Relaxed structures from a DFT study of the aqueous cleavage of the Si-O bond of Si(NH2)3-OSiH3 (a cluster model of silicon oxynitride) by HF; 3 further explicit waters

They can include metastable forms and fragments. Learned potentials proposed many of the starting structures.

The reactants' complex (1 F, 16 H, 3 N, 4 O and 2 Si atoms, singlet), relaxed in B3LYP-D4 in a continuum of water:
26
pbc="F F F"
N 0.483 -0.214 1.69
Si -0.296 0.92 0.723
N 0.495 2.419 0.822
N -0.184 0.505 -1.045
O -1.892 0.882 1.004
Si -3.327 0.122 1.286
F 2.295 -0.136 -1.66
O 3.291 1.659 -0.003
O -1.067 -2.198 -1.027
O 1.646 -2.56 -1.044
H 1.497 -0.285 1.721
H 0.029 -1.074 1.989
H 0.625 2.838 1.743
H 0.284 3.145 0.137
H -0.68 -0.396 -1.217
H 0.823 0.331 -1.351
H -4.21 1.063 2.011
H -3.097 -1.093 2.103
H -3.943 -0.253 -0.008
H -1.479 -2.613 -1.799
H 2.997 0.963 -0.646
H 2.444 2.015 0.335
H -0.108 -2.447 -1.075
H -0.592 1.212 -1.669
H 2.009 -3.16 -1.713
H 1.958 -1.645 -1.308

The products' complex (1 F, 16 H, 3 N, 4 O and 2 Si atoms, singlet), relaxed in B3LYP-D4 in a continuum of water:
26
pbc="F F F"
N -0.49 0.381 1.919
Si -0.136 1.218 0.21
N 0.194 2.057 -1.542
N 1.334 0.034 -0.129
O 0.99 -1.948 1.715
Si 0.204 -3.272 1.266
F -1.451 2.275 0.45
O 0.998 2.306 0.935
O -0.528 -0.712 -3.101
O -1.145 0.022 -0.564
H 0.012 -0.54 2
H -0.199 0.964 2.707
H -0.47 2.821 -1.698
H 0.085 1.409 -2.331
H 1.323 -0.358 -1.075
H 1.13 2.469 -1.609
H -1.267 -3.218 1.563
H 0.698 -4.52 1.936
H 0.298 -3.547 -0.207
H -1.488 0.187 2.042
H 1.307 -0.793 0.534
H 0.579 3.082 1.331
H -0.833 -0.506 -2.181
H 2.238 0.497 -0.007
H -2.089 0.219 -0.5
H -1.294 -0.529 -3.664

An intermediate (1 F, 16 H, 3 N, 4 O and 2 Si atoms, singlet), relaxed in B3LYP-D4 in a continuum of water:
26
pbc="F F F"
N 1.483 -0.302 0.343
Si 0.183 -0.135 -0.814
N -1.142 0.973 -0.576
N -0.849 -1.498 0.198
O 0.142 -1.182 -2.122
Si 0.77 -1.138 -3.639
F 1.077 1.06 -1.671
O 1.658 1.657 2.353
O -1.472 -0.574 2.946
O -1.076 1.996 2.069
H 1.596 0.977 1.624
H 1.543 -1.154 0.898
H -1.153 1.789 -1.185
H -2.088 0.602 -0.498
H -0.344 -2.387 0.248
H -1.738 -1.708 -0.265
H 0.218 -0.009 -4.429
H 0.398 -2.41 -4.306
H 2.251 -1.03 -3.614
H 2.409 -0.085 -0.025
H 2.217 2.361 1.991
H -2.395 -0.699 3.21
H -1.4 0.386 2.708
H -1.076 -1.221 1.171
H -1.1 1.702 1.119
H -0.112 2.027 2.264

An intermediate (1 F, 16 H, 3 N, 4 O and 2 Si atoms, singlet), relaxed in B3LYP-D4 in a continuum of water:
26
pbc="F F F"
N -0.932 -0.656 0.881
Si -0.005 -0.471 -0.824
N -1.23 -1.385 -1.59
N 0.929 -0.322 -2.565
O 1.327 -1.248 -0.192
Si 2.807 -1.002 0.46
F -1.013 2.557 1.143
O 0.247 1.188 2.953
O -3.256 1.259 0.99
O 0.049 1.177 -0.745
H -1.869 -0.222 0.881
H -1.05 -1.64 1.139
H -1.234 -1.629 -2.576
H -2.037 -1.768 -1.106
H 1.784 0.236 -2.484
H 0.356 0.139 -3.28
H 2.719 -0.148 1.672
H 3.704 -0.338 -0.522
H 3.378 -2.319 0.83
H -0.418 -0.207 1.656
H -0.198 1.795 2.297
H 1.193 1.259 2.761
H -3.641 1.446 0.122
H 1.209 -1.231 -2.946
H -0.374 1.69 0.003
H -2.446 1.84 1.044

An intermediate (1 F, 16 H, 3 N, 4 O and 2 Si atoms, singlet), relaxed in B3LYP-D4 in a continuum of water:
26
pbc="F F F"
N -1.404 -1.023 0.404
Si -0.697 0.5 -0.106
N -1.388 2.063 0.04
N -1.742 0.298 -1.845
O 0.667 0.264 -1.052
Si 2.09 0.97 -1.423
F -0.79 1.163 3.506
O 2.215 -1.192 1.547
O 0.619 -2.936 0.145
O 0.218 0.707 1.394
H 2.371 -1.558 2.431
H -1.505 -1.14 1.411
H -2.128 2.436 -0.546
H -1.196 2.655 0.842
H -1.475 1.022 -2.518
H -2.76 0.354 -1.738
H 1.921 1.898 -2.573
H 3.058 -0.086 -1.808
H 2.644 1.742 -0.282
H -2.251 -1.363 -0.049
H 1.731 -1.903 1.056
H 0.949 0.055 1.515
H 0.89 -3.004 -0.783
H -1.54 -0.599 -2.296
H -0.356 0.958 2.579
H -0.14 -2.282 0.149

An intermediate (1 F, 16 H, 3 N, 4 O and 2 Si atoms, singlet), relaxed in B3LYP-D4 in a continuum of water:
26
pbc="F F F"
N 1.151 -0.588 -0.972
Si -0.113 0.424 0.16
N -1.559 -0.441 -0.527
N -1.256 1.608 1.27
O 1.279 1.278 0.807
Si 2.069 2.621 0.338
F -0.22 1.585 -1.121
O -0.043 -3.414 0.688
O -1.013 -2.697 -1.881
O -0.017 -0.76 1.436
H 1.922 -0.964 -0.415
H 0.724 -1.379 -1.46
H -2.142 0.164 -1.105
H -2.166 -0.825 0.199
H -2.095 1.131 1.611
H -0.382 -3.33 -0.229
H 3.186 2.857 1.292
H 1.202 3.831 0.352
H 2.659 2.494 -1.023
H 1.57 0.009 -1.69
H -0.757 1.958 2.092
H -0.022 -2.477 1.002
H -1.836 -3.102 -2.19
H -1.576 2.428 0.746
H 0.723 -0.587 2.033
H -1.289 -1.826 -1.415

An intermediate (1 F, 16 H, 3 N, 4 O and 2 Si atoms, singlet), relaxed in B3LYP-D4 in a continuum of water:
26
pbc="F F F"
N 1.037 -0.645 -0.978
Si -0.068 0.431 0.18
N -1.644 -0.52 -0.41
N -1.247 1.59 1.244
O 1.294 1.335 0.72
Si 2.072 2.662 0.174
F -0.334 1.485 -1.148
O -0.264 -3.442 0.79
O -0.64 -2.681 -1.727
O 0.027 -0.715 1.469
H 0.522 -1.45 -1.419
H 1.44 -0.09 -1.737
H -2.258 0.069 -0.977
H -2.202 -0.87 0.374
H -2.118 1.149 1.554
H -0.433 -3.292 -0.185
H 3.218 2.93 1.08
H 1.191 3.861 0.172
H 2.602 2.472 -1.203
H 1.823 -1.043 -0.457
H -0.761 1.891 2.094
H -0.142 -2.528 1.128
H -1 -3.101 -2.52
H -1.511 2.442 0.739
H 0.794 -0.567 2.038
H -1.397 -1.372 -0.997

An intermediate (1 F, 16 H, 3 N, 4 O and 2 Si atoms, singlet), relaxed in B3LYP-D4 in a continuum of water:
26
pbc="F F F"
N -0.457 -1.567 1.423
Si 0.804 -0.573 0.766
N 2.124 0.119 1.605
N 1.882 -2.172 0.348
O 0.668 -0.316 -0.868
Si 0.532 0.74 -2.104
F -2.298 1.238 0.007
O -2.485 3.381 -1.531
O -2.61 -1.401 -0.515
O -0.245 0.938 1.184
H -0.255 -2.537 1.659
H -1.037 -1.16 2.154
H 3.017 -0.347 1.733
H -1.869 -1.622 0.096
H 1.358 -2.828 -0.241
H 2.194 -2.696 1.172
H 1.704 0.587 -3.003
H -0.701 0.454 -2.876
H 0.488 2.142 -1.616
H -1.583 3.578 -1.822
H -1.185 1.079 0.655
H -2.392 2.575 -0.963
H -2.635 -0.421 -0.441
H 2.723 -1.926 -0.184
H 2.042 0.942 2.195
H 0.215 1.792 1.168
